Relaxed structures: Cmcm CrB(111) on Pnma BaCu2S2(100)

5 cells of CrB(111) on 2 of BaCu2S2(100), with [10-1] along [010]; the film is strained by +3.6% and −3.5% in the plane and −0.1% along its normal. The learned potential PET-MAD placed the film on the substrate, for up to three pairs of terminations. DFT then relaxed up to 6 Å on each side of the interface, with the rest of the substrate held and the rest of the film rigid, and the same atoms of each slab alone.

The interface (60 B, 20 Ba, 60 Cr, 40 Cu and 40 S atoms), relaxed in r2SCAN+rVV10:
220
Lattice="4.003 0 0 0 20.6406 0 0 0 48" pbc="T T F"
S 2.999 4.749 6.915
S 2.999 15.069 6.915
Ba 0.996 6.804 7.612
Ba 0.996 17.125 7.612
Ba 3.003 1.929 7.936
Ba 3.003 12.249 7.936
S 0.999 9.922 8.473
S 0.999 20.242 8.473
Cu 2.989 4.747 9.23
Cu 2.989 15.067 9.23
Cu 3.001 9.119 9.376
Cu 3.001 19.439 9.376
S 1.002 3.42 9.912
S 1.002 13.74 9.912
S 3.002 6.902 10.185
S 3.002 17.222 10.185
Cu 1.001 1.106 10.521
Cu 1.001 11.426 10.521
Cu 0.989 5.642 10.792
Cu 0.989 15.963 10.792
S 3.002 0.397 11.453
S 3.002 10.718 11.453
Ba 1 8.5 12.195
Ba 1 18.82 12.195
Ba 3.002 3.335 12.392
Ba 3.002 13.655 12.392
S 1.001 5.578 13.154
S 1.001 15.898 13.154
Cu 3.002 0.453 13.845
Cu 3.002 10.773 13.845
Cu 3.002 6.324 14.086
Cu 3.002 16.644 14.086
S 1.001 1.728 14.421
S 1.001 12.049 14.421
S 3.002 8.592 14.777
S 3.002 18.912 14.777
Cu 1.001 3.996 15.111
Cu 1.001 14.317 15.111
Cu 1.001 9.867 15.352
Cu 1.001 20.188 15.352
S 3.002 4.742 16.043
S 3.002 15.063 16.043
Ba 1.001 6.986 16.806
Ba 1.001 17.306 16.806
Ba 3.002 1.825 16.986
Ba 3.002 12.146 16.986
S 1.001 9.902 17.748
S 1.001 20.223 17.748
Cu 3.002 4.707 18.439
Cu 3.002 15.028 18.439
Cu 3.002 9.156 18.681
Cu 3.002 19.477 18.681
S 1.001 3.432 19.015
S 1.001 13.752 19.015
S 3.002 6.888 19.371
S 3.002 17.209 19.371
Cu 1.001 1.164 19.705
Cu 1.001 11.484 19.705
Cu 1.001 5.613 19.947
Cu 1.001 15.933 19.947
S 3.002 0.418 20.638
S 3.002 10.738 20.638
Ba 1.001 8.495 21.4
Ba 1.001 18.815 21.4
Ba 3.002 3.335 21.58
Ba 3.002 13.655 21.58
S 1.001 5.578 22.343
S 1.001 15.898 22.343
Cu 3.002 0.453 23.034
Cu 3.002 10.773 23.034
Cu 3.002 6.324 23.275
Cu 3.002 16.644 23.275
S 1.001 1.728 23.609
S 1.001 12.049 23.609
S 3.002 8.592 23.965
S 3.002 18.912 23.965
Cu 0.981 3.922 24.33
Cu 1.027 14.242 24.3
Cu 0.982 20.133 24.506
Cu 1.022 9.964 24.576
S 3.021 15.049 25.039
S 2.981 4.64 25.23
Ba 1.008 7.07 25.819
Ba 0.976 17.164 25.984
Ba 2.893 1.719 26.277
Ba 3.174 12.252 26.324
S 1.262 9.936 26.926
S 0.822 20.252 27.035
Cu 2.594 4.636 27.442
S 1.322 14.212 28.009
S 3.122 6.716 28.186
S 2.869 17.35 28.409
Cu 2.307 19.522 28.589
S 1.157 3.545 28.903
Cu 0.379 10.129 28.898
Cu 1.098 5.944 28.956
Cu 3.356 14.228 28.97
Cu 0.308 0.205 29.192
Cu 2.366 8.62 29.185
Cu 0.861 16.444 29.165
B 2.187 2.912 30.418
B 2.973 19.454 30.541
B 1.267 7.091 30.638
B 0.493 11.218 30.579
B 3.684 15.265 30.669
Cr 0.147 2.326 30.817
Cr 3.305 6.439 30.814
Cr 2.517 10.563 30.875
Cr 1.696 14.603 30.866
Cr 0.962 18.809 30.907
Cr 2.083 0.784 31.143
B 1.587 12.428 31.105
Cr 2.841 17.257 31.079
B 0.027 0.094 31.182
B 3.176 4.192 31.152
Cr 1.208 4.851 31.176
B 2.369 8.324 31.221
Cr 0.407 9.021 31.171
Cr 3.61 13.077 31.245
B 0.787 16.548 31.221
B 0.142 3.5 32.508
B 3.345 7.63 32.523
B 1.767 15.893 32.517
B 0.983 20.055 32.524
B 2.524 11.761 32.555
Cr 2.137 2.858 32.704
Cr 1.321 6.974 32.722
Cr 3.74 15.249 32.747
Cr 2.973 19.385 32.703
Cr 0.523 11.109 32.76
Cr 0.048 1.274 33.089
Cr 3.212 5.381 33.07
Cr 2.42 9.519 33.078
Cr 1.609 13.641 33.088
Cr 0.837 17.778 33.057
B 2.031 0.644 33.248
B 1.193 4.744 33.272
B 0.398 8.88 33.265
B 3.592 13.005 33.291
B 2.819 17.147 33.252
B 2.184 4.024 34.511
B 1.38 8.158 34.519
B 0.576 12.285 34.532
B 3.789 16.424 34.517
B 2.995 20.544 34.509
Cr 0.157 3.401 34.661
Cr 3.358 7.534 34.672
Cr 2.554 11.659 34.681
Cr 1.768 15.794 34.666
Cr 0.97 19.92 34.663
Cr 2.062 1.789 35.08
Cr 1.261 5.917 35.08
Cr 0.461 10.045 35.08
Cr 3.663 14.173 35.08
Cr 2.862 18.301 35.08
B 0.04 1.164 35.244
B 3.242 5.292 35.244
B 2.441 9.42 35.244
B 1.641 13.548 35.244
B 0.84 17.676 35.244
B 1.017 0.441 36.5
B 0.216 4.569 36.5
B 3.419 8.697 36.5
B 2.618 12.825 36.5
B 1.817 16.953 36.5
Cr 2.196 3.943 36.664
Cr 1.396 8.071 36.664
Cr 0.595 12.199 36.664
Cr 3.798 16.327 36.664
Cr 2.997 20.455 36.664
Cr 0.09 2.33 37.05
Cr 3.293 6.458 37.05
Cr 2.492 10.586 37.05
Cr 1.691 14.715 37.05
Cr 0.891 18.843 37.05
B 2.07 1.699 37.211
B 1.269 5.827 37.211
B 0.469 9.955 37.211
B 3.671 14.083 37.211
B 2.87 18.212 37.211
B 3.042 0.979 38.472
B 2.242 5.107 38.472
B 1.441 9.235 38.472
B 0.641 13.363 38.472
B 3.843 17.491 38.472
Cr 1.024 0.323 38.657
Cr 0.224 4.451 38.657
Cr 3.426 8.579 38.657
Cr 2.626 12.707 38.657
Cr 1.825 16.835 38.657
Cr 2.12 2.869 38.979
Cr 1.319 6.997 38.979
Cr 0.518 11.125 38.979
Cr 3.721 15.253 38.979
Cr 2.92 19.381 38.979
B 0.115 2.199 39.194
B 3.317 6.327 39.194
B 2.517 10.455 39.194
B 1.716 14.583 39.194
B 0.916 18.711 39.194
Cr 3.027 0.849 40.549
Cr 2.226 4.977 40.549
Cr 1.425 9.105 40.549
Cr 0.625 13.233 40.549
Cr 3.827 17.361 40.549
B 1.053 1.557 40.677
B 0.253 5.685 40.677
B 3.455 9.813 40.677
B 2.655 13.941 40.677
B 1.854 18.069 40.677
Cr 0.102 3.434 40.82
Cr 3.305 7.563 40.82
Cr 2.504 11.691 40.82
Cr 1.704 15.819 40.82
Cr 0.903 19.947 40.82
B 2.126 2.844 41.142
B 1.326 6.972 41.142
B 0.525 11.1 41.142
B 3.728 15.228 41.142
B 2.927 19.356 41.142

The strained slab of Cmcm CrB(111) alone (60 B and 60 Cr atoms), relaxed in r2SCAN+rVV10:
120
Lattice="4.003 0 0 0 20.6406 0 0 0 24" pbc="T T F"
B 2.091 2.85 6.71
B 1.29 6.978 6.71
B 0.49 11.106 6.71
B 3.692 15.234 6.71
B 2.892 19.362 6.71
B 3.978 0.02 7.125
Cr 0.107 2.242 7.058
B 3.178 4.148 7.125
Cr 3.31 6.371 7.058
B 2.377 8.276 7.125
Cr 2.509 10.499 7.058
B 1.576 12.404 7.125
Cr 1.709 14.627 7.058
B 0.776 16.532 7.125
Cr 0.908 18.755 7.058
Cr 2.011 0.705 7.299
Cr 1.21 4.833 7.299
Cr 0.41 8.961 7.299
Cr 3.612 13.089 7.299
Cr 2.812 17.217 7.299
B 0.116 3.512 8.645
B 3.318 7.641 8.645
B 2.518 11.769 8.645
B 1.717 15.897 8.645
B 0.916 20.025 8.645
Cr 2.118 2.841 8.888
Cr 1.317 6.97 8.888
Cr 0.517 11.098 8.888
Cr 3.719 15.226 8.888
Cr 2.918 19.354 8.888
Cr 0.003 1.259 9.184
Cr 3.205 5.387 9.185
Cr 2.405 9.515 9.185
Cr 1.604 13.643 9.185
Cr 0.803 17.771 9.185
B 1.984 0.61 9.388
B 1.183 4.738 9.388
B 0.383 8.866 9.388
B 3.585 12.994 9.388
B 2.784 17.122 9.388
B 2.155 4.016 10.649
B 1.354 8.145 10.649
B 0.553 12.273 10.649
B 3.756 16.401 10.649
B 2.955 20.529 10.649
Cr 0.131 3.391 10.791
Cr 3.333 7.519 10.791
Cr 2.533 11.647 10.791
Cr 1.732 15.775 10.791
Cr 0.931 19.903 10.791
Cr 2.035 1.772 11.208
Cr 1.234 5.9 11.208
Cr 0.434 10.028 11.208
Cr 3.636 14.156 11.208
Cr 2.836 18.285 11.208
B 0.013 1.147 11.372
B 3.215 5.275 11.372
B 2.414 9.403 11.372
B 1.614 13.532 11.372
B 0.813 17.66 11.372
B 0.99 0.424 12.628
B 0.189 4.552 12.628
B 3.392 8.68 12.628
B 2.591 12.808 12.628
B 1.79 16.936 12.628
Cr 2.17 3.926 12.792
Cr 1.369 8.054 12.792
Cr 0.568 12.183 12.792
Cr 3.771 16.311 12.792
Cr 2.97 20.439 12.792
Cr 0.063 2.314 13.178
Cr 3.266 6.442 13.178
Cr 2.465 10.57 13.178
Cr 1.664 14.698 13.178
Cr 0.864 18.826 13.178
B 2.043 1.682 13.339
B 1.242 5.811 13.339
B 0.442 9.939 13.339
B 3.644 14.067 13.339
B 2.843 18.195 13.339
B 3.015 0.962 14.6
B 2.215 5.09 14.6
B 1.414 9.219 14.6
B 0.614 13.347 14.6
B 3.816 17.475 14.6
Cr 0.997 0.306 14.785
Cr 0.197 4.435 14.785
Cr 3.399 8.563 14.785
Cr 2.599 12.691 14.785
Cr 1.798 16.819 14.785
Cr 2.093 2.852 15.107
Cr 1.292 6.981 15.107
Cr 0.491 11.109 15.107
Cr 3.694 15.237 15.107
Cr 2.893 19.365 15.107
B 0.088 2.182 15.322
B 3.291 6.31 15.322
B 2.49 10.438 15.322
B 1.689 14.566 15.322
B 0.889 18.694 15.322
Cr 3 0.832 16.677
Cr 2.199 4.96 16.677
Cr 1.399 9.088 16.677
Cr 0.598 13.216 16.677
Cr 3.8 17.345 16.677
B 1.026 1.54 16.805
B 0.226 5.668 16.805
B 3.428 9.797 16.805
B 2.628 13.925 16.805
B 1.827 18.053 16.805
Cr 0.075 3.418 16.948
Cr 3.278 7.546 16.948
Cr 2.477 11.674 16.948
Cr 1.677 15.802 16.948
Cr 0.876 19.93 16.948
B 2.099 2.827 17.27
B 1.299 6.955 17.27
B 0.498 11.084 17.27
B 3.701 15.212 17.27
B 2.9 19.34 17.27

The interface (60 B, 20 Ba, 60 Cr, 40 Cu and 40 S atoms), relaxed in r2SCAN+rVV10:
220
Lattice="4.003 0 0 0 20.6406 0 0 0 48" pbc="T T F"
Ba 2.999 3.756 6.723
Ba 2.999 14.076 6.723
S 1 5.883 7.194
S 1 16.203 7.194
Cu 3 6.907 7.574
Cu 3 17.227 7.574
Cu 3.002 0.653 8.131
Cu 3.002 10.974 8.131
S 0.999 1.858 8.201
S 0.999 12.179 8.201
S 3.005 8.803 8.763
S 3.005 19.124 8.763
Cu 0.998 4.135 9.107
Cu 0.998 14.455 9.107
Cu 1.003 9.844 9.347
Cu 1.003 20.164 9.347
S 3.001 4.71 10.061
S 3.001 15.03 10.061
Ba 0.999 7.029 10.644
Ba 0.999 17.35 10.644
Ba 3.001 1.825 11.041
Ba 3.001 12.146 11.041
S 1.001 9.932 11.735
S 1.001 20.252 11.735
Cu 3.002 4.707 12.391
Cu 3.002 15.028 12.391
Cu 3.002 9.156 12.632
Cu 3.002 19.477 12.632
S 1.001 3.432 12.966
S 1.001 13.752 12.966
S 3.002 6.888 13.322
S 3.002 17.209 13.322
Cu 1.001 1.164 13.656
Cu 1.001 11.484 13.656
Cu 1.001 5.613 13.898
Cu 1.001 15.933 13.898
S 3.002 0.418 14.589
S 3.002 10.738 14.589
Ba 1.001 8.495 15.351
Ba 1.001 18.815 15.351
Ba 3.002 3.335 15.531
Ba 3.002 13.655 15.531
S 1.001 5.578 16.294
S 1.001 15.898 16.294
Cu 3.002 0.453 16.985
Cu 3.002 10.773 16.985
Cu 3.002 6.324 17.226
Cu 3.002 16.644 17.226
S 1.001 1.728 17.56
S 1.001 12.049 17.56
S 3.002 8.592 17.916
S 3.002 18.912 17.916
Cu 1.001 3.996 18.251
Cu 1.001 14.317 18.251
Cu 1.001 9.867 18.492
Cu 1.001 20.188 18.492
S 3.002 4.742 19.183
S 3.002 15.063 19.183
Ba 1.001 6.986 19.945
Ba 1.001 17.306 19.945
Ba 3.002 1.825 20.126
Ba 3.002 12.146 20.126
S 1.001 9.902 20.888
S 1.001 20.223 20.888
Cu 3.002 4.707 21.579
Cu 3.002 15.028 21.579
Cu 3.002 9.156 21.82
Cu 3.002 19.477 21.82
S 1.001 3.432 22.155
S 1.001 13.752 22.155
S 3.002 6.888 22.511
S 3.002 17.209 22.511
Cu 1.001 1.164 22.845
Cu 1.001 11.484 22.845
Cu 1.001 5.613 23.086
Cu 1.001 15.933 23.086
S 2.992 0.394 23.58
S 3.006 10.735 23.633
Ba 1.014 8.685 24.564
Ba 0.963 19.089 24.714
Ba 2.995 3.048 24.907
Ba 2.961 13.439 24.878
S 1.016 5.415 25.429
S 0.937 15.818 25.414
Cu 3.019 6.311 25.773
Cu 2.936 16.705 25.84
S 0.955 1.221 26.634
S 0.964 11.675 26.823
Cu 2.967 10.682 26.85
S 3.055 8.324 27.003
Cu 2.95 0.314 27.091
S 2.899 18.623 27.256
Ba 1.052 6.484 28.361
Ba 0.903 16.632 28.393
Cu 0.829 1.103 28.883
Cu 3.094 9.394 29.023
Cu 1.231 11.207 29.029
S 3.307 3.101 29.269
Cu 2.647 19.931 29.331
S 2.201 13.673 29.351
B 0.435 2.306 30.575
B 2.771 10.541 30.644
B 1.216 18.796 30.732
B 3.554 6.373 30.839
B 1.97 14.842 30.773
Cr 2.399 1.683 30.938
Cr 0.776 9.837 31.048
Cr 3.985 14.072 30.972
Cr 3.228 18.181 31.141
Cr 1.573 5.748 31.211
Cr 0.326 0.122 31.333
Cr 3.492 4.253 31.319
B 0.658 7.65 31.264
B 3.881 11.768 31.272
Cr 1.919 12.457 31.342
B 3.112 16.026 31.292
B 2.271 20.093 31.348
B 1.447 3.544 31.362
Cr 2.696 8.343 31.367
Cr 1.131 16.697 31.444
B 2.43 2.859 32.676
B 0.815 11.135 32.685
B 0.028 15.274 32.691
B 3.237 19.44 32.731
B 1.602 7.051 32.752
Cr 0.413 2.227 32.866
Cr 2.804 10.499 32.885
Cr 2.019 14.62 32.894
Cr 1.23 18.783 32.94
Cr 3.601 6.375 32.969
Cr 3.899 13.019 33.217
Cr 2.316 0.653 33.283
Cr 1.491 4.749 33.258
Cr 0.696 8.91 33.272
Cr 3.114 17.169 33.279
B 0.292 0.027 33.447
B 3.474 4.117 33.445
B 1.875 12.382 33.443
B 2.679 8.274 33.453
B 1.087 16.515 33.468
B 0.454 3.396 34.694
B 3.65 7.55 34.718
B 2.859 11.665 34.689
B 2.06 15.786 34.705
B 1.261 19.935 34.71
Cr 2.434 2.783 34.845
Cr 0.831 11.04 34.837
Cr 1.625 6.917 34.867
Cr 0.032 15.165 34.853
Cr 3.239 19.302 34.86
Cr 0.334 1.169 35.264
Cr 3.536 5.297 35.264
Cr 2.736 9.425 35.264
Cr 1.935 13.553 35.264
Cr 1.134 17.681 35.264
B 2.314 0.544 35.428
B 1.514 4.672 35.428
B 0.713 8.8 35.428
B 3.916 12.928 35.428
B 3.115 17.056 35.428
B 2.491 3.949 36.684
B 1.691 8.077 36.684
B 0.89 12.205 36.684
B 0.089 16.333 36.684
B 3.292 20.461 36.684
Cr 0.468 3.323 36.848
Cr 3.671 7.451 36.848
Cr 2.87 11.579 36.848
Cr 2.07 15.707 36.848
Cr 1.269 19.835 36.848
Cr 2.365 1.71 37.234
Cr 1.565 5.838 37.234
Cr 0.764 9.966 37.234
Cr 3.966 14.095 37.234
Cr 3.166 18.223 37.234
B 0.342 1.079 37.395
B 3.544 5.207 37.395
B 2.743 9.335 37.395
B 1.943 13.463 37.395
B 1.142 17.592 37.395
B 1.314 0.359 38.656
B 0.514 4.487 38.656
B 3.716 8.615 38.656
B 2.916 12.743 38.656
B 2.115 16.872 38.656
Cr 2.499 3.831 38.841
Cr 1.698 7.959 38.841
Cr 0.897 12.088 38.841
Cr 0.097 16.216 38.841
Cr 3.299 20.344 38.841
Cr 0.392 2.249 39.163
Cr 3.594 6.377 39.163
Cr 2.793 10.505 39.163
Cr 1.993 14.633 39.163
Cr 1.192 18.762 39.163
B 2.39 1.579 39.377
B 1.589 5.707 39.377
B 0.789 9.835 39.377
B 3.991 13.963 39.377
B 3.191 18.091 39.377
Cr 1.299 0.229 40.733
Cr 0.498 4.357 40.733
Cr 3.7 8.485 40.733
Cr 2.9 12.613 40.733
Cr 2.099 16.741 40.733
B 3.328 0.937 40.861
B 2.528 5.065 40.861
B 1.727 9.193 40.861
B 0.926 13.321 40.861
B 0.126 17.45 40.861
Cr 2.377 2.814 41.004
Cr 1.577 6.942 41.004
Cr 0.776 11.071 41.004
Cr 3.978 15.199 41.004
Cr 3.178 19.327 41.004
B 0.398 2.224 41.325
B 3.601 6.352 41.325
B 2.8 10.48 41.325
B 2 14.608 41.325
B 1.199 18.736 41.325

The interface (60 B, 20 Ba, 60 Cr, 40 Cu and 40 S atoms), relaxed in r2SCAN+rVV10:
220
Lattice="4.003 0 0 0 20.6406 0 0 0 48" pbc="T T F"
Cu 3 0.571 6.872
Cu 3 10.891 6.872
S 1 1.627 7.102
S 1 11.947 7.102
Cu 2.996 6.444 7.279
Cu 2.996 16.764 7.279
S 3.004 8.588 7.473
S 3.004 18.908 7.473
Cu 1.001 3.749 7.888
Cu 1.001 14.069 7.888
Cu 1.001 9.752 8.046
Cu 1.001 20.072 8.046
S 3.003 4.676 8.539
S 3.003 14.996 8.539
Ba 0.996 6.991 9.609
Ba 0.996 17.311 9.609
Ba 3.001 1.757 9.726
Ba 3.001 12.077 9.726
S 1 9.885 10.506
S 1 20.205 10.506
Cu 3.001 4.66 11.165
Cu 3.001 14.981 11.165
Cu 3.001 9.134 11.401
Cu 3.001 19.454 11.401
S 1.001 3.432 11.723
S 1.001 13.752 11.723
S 3.002 6.888 12.079
S 3.002 17.209 12.079
Cu 1.001 1.164 12.413
Cu 1.001 11.484 12.413
Cu 1.001 5.613 12.654
Cu 1.001 15.933 12.654
S 3.002 0.418 13.346
S 3.002 10.738 13.346
Ba 1.001 8.495 14.108
Ba 1.001 18.815 14.108
Ba 3.002 3.335 14.288
Ba 3.002 13.655 14.288
S 1.001 5.578 15.05
S 1.001 15.898 15.05
Cu 3.002 0.453 15.742
Cu 3.002 10.773 15.742
Cu 3.002 6.324 15.983
Cu 3.002 16.644 15.983
S 1.001 1.728 16.317
S 1.001 12.049 16.317
S 3.002 8.592 16.673
S 3.002 18.912 16.673
Cu 1.001 3.996 17.007
Cu 1.001 14.317 17.007
Cu 1.001 9.867 17.249
Cu 1.001 20.188 17.249
S 3.002 4.742 17.94
S 3.002 15.063 17.94
Ba 1.001 6.986 18.702
Ba 1.001 17.306 18.702
Ba 3.002 1.825 18.882
Ba 3.002 12.146 18.882
S 1.001 9.902 19.645
S 1.001 20.223 19.645
Cu 3.002 4.707 20.336
Cu 3.002 15.028 20.336
Cu 3.002 9.156 20.577
Cu 3.002 19.477 20.577
S 1.001 3.432 20.911
S 1.001 13.752 20.911
S 3.002 6.888 21.267
S 3.002 17.209 21.267
Cu 1.001 1.164 21.602
Cu 1.001 11.484 21.602
Cu 1.001 5.613 21.843
Cu 1.001 15.933 21.843
S 3.002 0.418 22.534
S 3.002 10.738 22.534
Ba 0.981 8.486 23.279
Ba 1.012 18.81 23.29
Ba 3.011 3.347 23.483
Ba 2.982 13.658 23.532
S 0.994 5.599 24.162
S 0.989 15.922 24.189
Cu 3.056 0.438 24.926
Cu 2.923 10.714 24.916
Cu 2.998 6.348 25.162
Cu 2.99 16.615 25.183
S 1.054 1.647 25.542
S 0.91 11.883 25.564
S 2.9 8.535 25.957
S 3.059 18.894 25.954
Cu 1.044 3.942 26.109
Cu 0.943 14.099 26.29
Cu 0.885 9.657 26.416
Cu 1.086 20.106 26.425
S 3.043 4.725 26.886
S 2.952 14.928 26.96
Ba 0.977 17.115 27.847
Ba 1.047 6.735 28.048
Ba 3.128 1.974 28.054
Ba 2.795 11.993 28.108
S 0.685 9.659 29.031
S 1.314 20.272 29.036
B 2.438 0.285 30.483
B 3.972 8.471 30.492
B 3.208 4.403 30.569
B 0.806 12.714 30.614
B 1.601 16.809 30.646
Cr 0.411 0.858 30.898
Cr 1.996 9.147 30.891
B 0.271 3.091 31.03
Cr 1.219 4.99 30.966
Cr 2.815 13.34 31.004
B 2.687 15.52 31.019
Cr 3.603 17.414 30.987
B 1.074 7.218 31.104
B 1.898 11.423 31.145
Cr 1.476 18.945 31.132
Cr 2.31 2.429 31.236
Cr 3.117 6.533 31.191
Cr 3.945 10.707 31.167
Cr 0.712 14.845 31.211
B 3.439 19.633 31.196
B 2.028 7.892 32.525
B 0.423 20.297 32.545
B 1.208 3.748 32.561
B 2.843 12.012 32.56
B 3.618 16.146 32.568
Cr 0.025 8.555 32.731
Cr 2.412 0.309 32.755
Cr 3.218 4.424 32.787
Cr 0.824 12.673 32.777
Cr 1.615 16.814 32.791
Cr 0.305 1.886 33.138
Cr 1.106 6.013 33.088
Cr 1.919 10.147 33.084
Cr 2.706 14.273 33.097
Cr 3.496 18.416 33.087
B 2.283 2.53 33.294
B 3.089 6.662 33.273
B 3.9 10.78 33.291
B 0.687 14.917 33.289
B 1.479 19.053 33.283
B 0.056 7.389 34.534
B 0.864 11.508 34.546
B 2.459 19.775 34.538
B 3.256 3.256 34.553
B 1.657 15.638 34.551
Cr 1.23 3.889 34.7
Cr 2.031 8.012 34.683
Cr 2.841 12.137 34.691
Cr 3.638 16.262 34.694
Cr 0.434 20.396 34.693
Cr 2.339 1.372 35.106
Cr 3.139 5.5 35.106
Cr 3.94 9.628 35.106
Cr 0.738 13.756 35.106
Cr 1.538 17.884 35.106
B 0.316 1.996 35.27
B 1.117 6.125 35.27
B 1.918 10.253 35.27
B 2.718 14.381 35.27
B 3.519 18.509 35.27
B 1.294 2.72 36.526
B 2.094 6.848 36.526
B 2.895 10.976 36.526
B 3.696 15.104 36.526
B 0.493 19.232 36.526
Cr 3.274 3.345 36.69
Cr 0.072 7.473 36.69
Cr 0.872 11.602 36.69
Cr 1.673 15.73 36.69
Cr 2.473 19.858 36.69
Cr 0.367 0.83 37.075
Cr 1.168 4.958 37.075
Cr 1.968 9.086 37.075
Cr 2.769 13.214 37.075
Cr 3.57 17.343 37.075
B 2.347 1.461 37.236
B 3.147 5.589 37.236
B 3.948 9.717 37.236
B 0.745 13.845 37.236
B 1.546 17.974 37.236
B 3.319 2.181 38.498
B 0.117 6.309 38.498
B 0.917 10.438 38.498
B 1.718 14.566 38.498
B 2.519 18.694 38.498
Cr 1.301 2.837 38.683
Cr 2.102 6.965 38.683
Cr 2.902 11.093 38.683
Cr 3.703 15.222 38.683
Cr 0.501 19.35 38.683
Cr 2.397 0.291 39.005
Cr 3.197 4.419 39.005
Cr 3.998 8.547 39.005
Cr 0.795 12.676 39.005
Cr 1.596 16.804 39.005
B 0.392 0.962 39.219
B 1.193 5.09 39.219
B 1.993 9.218 39.219
B 2.794 13.346 39.219
B 3.594 17.474 39.219
Cr 3.304 2.312 40.574
Cr 0.101 6.44 40.574
Cr 0.902 10.568 40.574
Cr 1.702 14.696 40.574
Cr 2.503 18.824 40.574
B 1.33 1.603 40.702
B 2.131 5.731 40.702
B 2.932 9.86 40.702
B 3.732 13.988 40.702
B 0.53 18.116 40.702
Cr 1.18 3.854 40.845
Cr 1.98 7.982 40.845
Cr 2.781 12.11 40.845
Cr 3.582 16.238 40.845
Cr 0.379 20.366 40.845
B 2.403 0.316 41.167
B 3.204 4.444 41.167
B 0.001 8.573 41.167
B 0.802 12.701 41.167
B 1.603 16.829 41.167
